Relaxed crystal structures

BiIn3S4 (Cc), relaxed in r2SCAN+rVV10:
{"group": "Cc", "cell": {"a": 13.401, "b": 7.148, "c": 8.696, "beta": 102.54}, "sites": [["Bi", "4a", 0, 0.0901, 0], ["In", "4a", 0.0297, 0.3911, 0.7802], ["In", "4a", 0.278, 0.0822, 0.6333], ["In", "4a", 0.3022, 0.3843, 0.287], ["S", "4a", 0.1734, 0.3974, 0.6315], ["S", "4a", 0.1995, 0.0974, 0.3321], ["S", "4a", 0.3701, 0.2204, 0.0705], ["S", "4a", 0.453, 0.2276, 0.7365]]}
